Relaxed structures from a DFT study of interstitial N next to interstitial N in SiC (P63mc); 4H polytype

They can include metastable forms, forms that only their symmetry keeps from distorting, and reference structures, such as a clean host or a free molecule. Many lattices were held, and may come from another functional. Learned potentials proposed many of the starting structures, and made any amorphous part.

A supercell with the defect (48 C, 2 N and 48 Si atoms), relaxed in r2SCAN:
98
Lattice="9.2337 5.3311 0 -9.2337 5.3311 0 0 5.3311 10.0772" pbc="T T T"
Si -1.555 2.64 0.014
Si 3.065 5.308 0.012
Si -1.57 7.935 0.041
Si 1.561 7.947 0.035
Si -4.629 7.968 0.007
Si 4.61 7.984 0.002
Si 6.067 5.281 0.113
C -1.542 2.669 1.903
C 1.533 2.664 1.873
C -6.157 5.336 1.881
C -3.084 5.32 1.89
C -0.006 5.335 1.886
C 3.074 5.323 1.899
C -4.628 7.986 1.898
C -1.573 7.995 1.902
C 1.574 7.996 1.893
C 4.617 7.999 1.894
C 0.016 10.655 1.856
C 6.104 5.316 1.954
Si 0.002 1.771 2.506
Si -4.621 4.444 2.526
Si -1.546 4.443 2.528
Si 1.538 4.439 2.506
Si -6.166 7.108 2.52
Si -3.094 7.094 2.53
Si 0.009 7.143 2.463
Si 3.088 7.102 2.53
Si 6.149 7.112 2.535
Si -1.54 9.797 2.489
Si 1.544 9.782 2.509
Si 4.594 4.422 2.557
C 0.019 7.213 4.309
C -1.526 4.467 4.439
C 1.546 4.465 4.399
C -6.159 7.133 4.417
C -3.073 7.117 4.423
C 3.091 7.119 4.416
C 6.157 7.133 4.422
C -4.62 9.773 4.434
C 1.556 9.816 4.397
C 4.627 9.793 4.427
C -1.531 9.854 4.354
C 0.008 12.464 4.404
Si 0.021 5.445 4.873
Si -1.53 8.093 4.905
Si 3.085 5.344 5.039
Si -7.704 8.024 5.04
Si 4.622 8.011 5.044
Si 1.566 8.054 5.01
Si -3.076 10.68 5.024
Si 0.016 10.698 5.032
Si 3.087 10.692 5.039
Si -3.063 5.349 5.072
Si -4.616 8.001 5.053
Si 7.708 8.002 5.054
C 0.13 5.905 6.643
C -1.426 8.222 6.731
C -4.608 7.986 6.94
C 4.613 7.967 6.929
C 1.627 8.136 6.893
C -3.071 10.624 6.911
C -6.124 10.665 6.92
C 0.043 10.73 6.923
C 3.094 10.698 6.925
C -1.578 13.224 6.939
C 1.551 13.336 6.935
C 6.067 10.592 6.968
N -0.818 6.978 7.191
N -0.334 4.89 7.539
Si 1.683 6.382 7.512
Si -3.052 8.861 7.527
Si 0.061 8.963 7.526
Si 6.124 8.803 7.575
Si -6.155 8.9 7.57
Si 3.124 8.941 7.554
Si -4.595 11.525 7.553
Si -1.551 11.486 7.554
Si 1.569 11.56 7.56
Si 4.592 11.555 7.585
Si -0.031 13.936 7.694
Si -1.722 5.799 7.922
C 1.527 6.217 9.4
C -3.078 8.85 9.434
C -0.02 8.863 9.428
C -4.619 11.527 9.449
C -6.165 8.874 9.457
C 3.081 8.873 9.452
C 6.144 8.856 9.475
C -1.561 11.507 9.453
C 1.54 11.518 9.458
C 4.59 11.535 9.479
C -0.008 14.067 9.562
C -1.649 6.149 9.671
Si -0.002 15.925 10.021
Si 1.526 7.983 10.055
Si -3.086 10.626 10.072
Si -0.013 10.636 10.07
Si -6.169 10.654 10.064

A supercell with the defect (48 C, 2 N and 48 Si atoms), relaxed in HSE06:
98
Lattice="9.2337 5.3311 0 -9.2337 5.3311 0 0 5.3311 10.0772" pbc="T T T"
Si -1.554 2.64 0.014
Si 3.065 5.308 0.012
Si -1.571 7.936 0.041
Si 1.562 7.948 0.034
Si -4.629 7.968 0.006
Si 4.611 7.985 0.001
Si 6.066 5.281 0.114
C -1.542 2.669 1.903
C 1.533 2.665 1.873
C -6.157 5.337 1.881
C -3.084 5.32 1.889
C -0.007 5.335 1.886
C 3.074 5.323 1.9
C -4.628 7.986 1.898
C -1.573 7.995 1.902
C 1.575 7.996 1.893
C 4.618 7.999 1.894
C 0.017 10.656 1.856
C 6.104 5.316 1.956
Si 0.002 1.771 2.506
Si -4.621 4.445 2.526
Si -1.546 4.443 2.529
Si 1.538 4.439 2.507
Si -6.166 7.108 2.52
Si -3.094 7.094 2.53
Si 0.009 7.143 2.461
Si 3.089 7.102 2.529
Si 6.149 7.113 2.535
Si -1.539 9.798 2.488
Si 1.544 9.782 2.509
Si 4.593 4.421 2.558
C 0.02 7.213 4.307
C -1.526 4.467 4.439
C 1.545 4.465 4.4
C -6.159 7.133 4.417
C -3.073 7.117 4.423
C 3.091 7.119 4.416
C 6.157 7.133 4.423
C -4.62 9.773 4.435
C 1.556 9.816 4.397
C 4.626 9.793 4.427
C -1.531 9.855 4.355
C 0.008 12.463 4.404
Si 0.021 5.447 4.874
Si -1.529 8.092 4.904
Si 3.084 5.344 5.039
Si -7.704 8.023 5.04
Si 4.621 8.011 5.043
Si 1.566 8.054 5.01
Si -3.076 10.68 5.024
Si 0.016 10.697 5.032
Si 3.087 10.692 5.039
Si -3.063 5.348 5.072
Si -4.615 8 5.053
Si 7.707 8.002 5.054
C 0.122 5.911 6.647
C -1.42 8.213 6.733
C -4.606 7.985 6.94
C 4.613 7.965 6.929
C 1.626 8.136 6.893
C -3.07 10.622 6.911
C -6.124 10.665 6.92
C 0.043 10.732 6.923
C 3.094 10.698 6.925
C -1.579 13.225 6.939
C 1.552 13.336 6.935
C 6.064 10.59 6.968
N -0.82 6.97 7.185
N -0.332 4.895 7.541
Si 1.68 6.382 7.511
Si -3.047 8.859 7.526
Si 0.063 8.967 7.526
Si 6.123 8.802 7.574
Si -6.153 8.899 7.57
Si 3.124 8.94 7.554
Si -4.595 11.524 7.553
Si -1.551 11.487 7.554
Si 1.569 11.561 7.56
Si 4.592 11.554 7.585
Si -0.032 13.939 7.695
Si -1.724 5.796 7.924
C 1.526 6.217 9.4
C -3.077 8.85 9.434
C -0.02 8.864 9.428
C -4.619 11.527 9.449
C -6.165 8.875 9.456
C 3.081 8.873 9.452
C 6.144 8.857 9.475
C -1.561 11.508 9.453
C 1.54 11.518 9.458
C 4.59 11.535 9.479
C -0.008 14.068 9.563
C -1.649 6.149 9.674
Si -0.002 15.926 10.021
Si 1.526 7.984 10.055
Si -3.087 10.626 10.072
Si -0.013 10.637 10.07
Si -6.17 10.655 10.063

A supercell with the defect (48 C, 2 N and 48 Si atoms), relaxed in PBEsol:
98
Lattice="9.2337 5.3311 0 -9.2337 5.3311 0 0 5.3311 10.0772" pbc="T T T"
Si -1.554 2.645 0.017
Si 3.065 5.307 0.012
Si -1.573 7.934 0.042
Si 1.565 7.946 0.036
Si -4.629 7.968 0.005
Si 4.611 7.985 0.001
Si 6.061 5.28 0.119
C 0.018 10.655 1.846
C -1.542 2.67 1.905
C 1.533 2.665 1.872
C -6.157 5.336 1.88
C -3.085 5.319 1.887
C -0.008 5.335 1.886
C 3.073 5.323 1.9
C -4.628 7.986 1.896
C -1.576 7.996 1.905
C 1.576 7.996 1.895
C 4.617 7.999 1.893
C 6.101 5.315 1.961
Si 0.002 1.768 2.502
Si -4.622 4.444 2.525
Si -1.547 4.443 2.529
Si 1.536 4.439 2.507
Si -6.167 7.108 2.519
Si -3.097 7.093 2.529
Si 0.008 7.142 2.461
Si 3.089 7.101 2.531
Si 6.149 7.113 2.535
Si -1.537 9.799 2.484
Si 1.542 9.781 2.507
Si 4.591 4.419 2.56
C 0.019 7.21 4.312
C -1.53 4.465 4.436
C 1.545 4.463 4.401
C -6.16 7.133 4.415
C -3.076 7.115 4.421
C 3.09 7.117 4.418
C 6.156 7.132 4.422
C -4.621 9.771 4.437
C 1.554 9.815 4.395
C 4.625 9.793 4.425
C -1.53 9.856 4.353
C 0.008 12.462 4.401
Si 0.017 5.439 4.876
Si -1.533 8.091 4.9
Si 3.084 5.343 5.039
Si -7.704 8.022 5.039
Si 4.621 8.011 5.043
Si 7.707 8.002 5.049
Si 1.564 8.052 5.01
Si -3.077 10.679 5.023
Si 0.016 10.696 5.032
Si 3.086 10.691 5.037
Si -3.065 5.348 5.067
Si -4.616 7.999 5.054
C 0.115 5.91 6.652
C -1.424 8.209 6.732
C -4.607 7.986 6.94
C 4.614 7.965 6.928
C 1.626 8.139 6.892
C -3.068 10.621 6.909
C -6.122 10.663 6.919
C 0.044 10.734 6.922
C 3.095 10.698 6.922
C -1.577 13.23 6.933
C 1.556 13.337 6.932
C 6.065 10.593 6.959
N -0.814 6.978 7.199
Si 1.688 6.383 7.512
Si -3.047 8.856 7.527
Si 0.063 8.969 7.529
N -0.311 4.905 7.578
Si 6.127 8.804 7.572
Si -6.152 8.9 7.57
Si 3.127 8.942 7.555
Si -4.592 11.524 7.553
Si -1.55 11.487 7.553
Si 1.572 11.561 7.56
Si 4.591 11.557 7.584
Si -0.028 13.928 7.696
Si -1.736 5.798 7.939
C 1.531 6.221 9.397
C -3.078 8.85 9.433
C -0.021 8.865 9.428
C -4.618 11.528 9.447
C -6.165 8.876 9.456
C 3.082 8.873 9.451
C 6.146 8.86 9.472
C -1.561 11.508 9.451
C 1.54 11.517 9.457
C 4.589 11.535 9.477
C -0.008 14.063 9.566
C -1.652 6.155 9.688
Si 0.001 15.925 10.003
Si 1.527 7.985 10.054
Si -3.087 10.626 10.07
Si -0.014 10.638 10.069
Si -6.169 10.656 10.063

A supercell with the defect (48 C, 2 N and 48 Si atoms), relaxed in RPBE:
98
Lattice="9.2337 5.3311 0 -9.2337 5.3311 0 0 5.3311 10.0772" pbc="T T T"
Si -1.554 2.645 0.018
Si 3.065 5.307 0.012
Si -1.573 7.933 0.042
Si 1.565 7.944 0.036
Si -4.629 7.968 0.005
Si 4.611 7.985 0.001
Si 6.062 5.28 0.118
C 0.018 10.655 1.848
C -1.542 2.67 1.905
C 1.533 2.665 1.872
C -6.157 5.336 1.88
C -3.085 5.319 1.887
C -0.008 5.335 1.886
C 3.073 5.323 1.9
C -4.628 7.986 1.896
C -1.576 7.996 1.905
C 1.577 7.996 1.896
C 4.617 7.999 1.893
C 6.101 5.315 1.961
Si 0.002 1.768 2.503
Si -4.622 4.444 2.525
Si -1.547 4.443 2.529
Si 1.537 4.438 2.507
Si -6.167 7.108 2.519
Si -3.097 7.093 2.529
Si 0.008 7.142 2.46
Si 3.09 7.1 2.531
Si 6.149 7.113 2.535
Si -1.538 9.799 2.485
Si 1.543 9.782 2.508
Si 4.591 4.419 2.56
C 0.019 7.212 4.31
C -1.53 4.465 4.436
C 1.545 4.463 4.4
C -6.16 7.133 4.415
C -3.076 7.115 4.421
C 3.09 7.117 4.417
C 6.156 7.133 4.421
C -4.621 9.771 4.436
C 1.555 9.816 4.395
C 4.625 9.793 4.424
C -1.531 9.857 4.352
C 0.008 12.463 4.401
Si 0.017 5.44 4.872
Si -1.534 8.092 4.898
Si 3.083 5.343 5.039
Si -7.704 8.022 5.038
Si 4.621 8.011 5.043
Si 7.707 8.001 5.049
Si 1.565 8.053 5.01
Si -3.077 10.68 5.023
Si 0.015 10.696 5.032
Si 3.086 10.691 5.037
Si -3.065 5.348 5.067
Si -4.617 7.999 5.053
C 0.122 5.906 6.647
C -1.432 8.219 6.729
C -4.608 7.986 6.94
C 4.614 7.966 6.929
C 1.628 8.14 6.892
C -3.071 10.623 6.909
C -6.123 10.663 6.92
C 0.044 10.732 6.923
C 3.096 10.698 6.923
C -1.578 13.228 6.933
C 1.556 13.336 6.932
C 6.066 10.594 6.959
N -0.81 6.985 7.207
Si 1.688 6.385 7.512
Si -3.051 8.859 7.527
Si 0.061 8.964 7.528
N -0.314 4.899 7.576
Si 6.127 8.805 7.573
Si -6.152 8.9 7.57
Si 3.128 8.943 7.555
Si -4.593 11.525 7.553
Si -1.551 11.486 7.553
Si 1.572 11.56 7.56
Si 4.592 11.557 7.584
Si -0.028 13.923 7.698
Si -1.733 5.798 7.937
C 1.531 6.22 9.399
C -3.078 8.85 9.432
C -0.021 8.864 9.429
C -4.618 11.527 9.447
C -6.165 8.875 9.456
C 3.082 8.873 9.451
C 6.147 8.859 9.472
C -1.561 11.507 9.451
C 1.54 11.517 9.457
C 4.59 11.535 9.477
C -0.007 14.061 9.568
C -1.651 6.155 9.688
Si 0.001 15.924 10.006
Si 1.527 7.985 10.054
Si -3.087 10.625 10.07
Si -0.013 10.637 10.069
Si -6.169 10.656 10.063
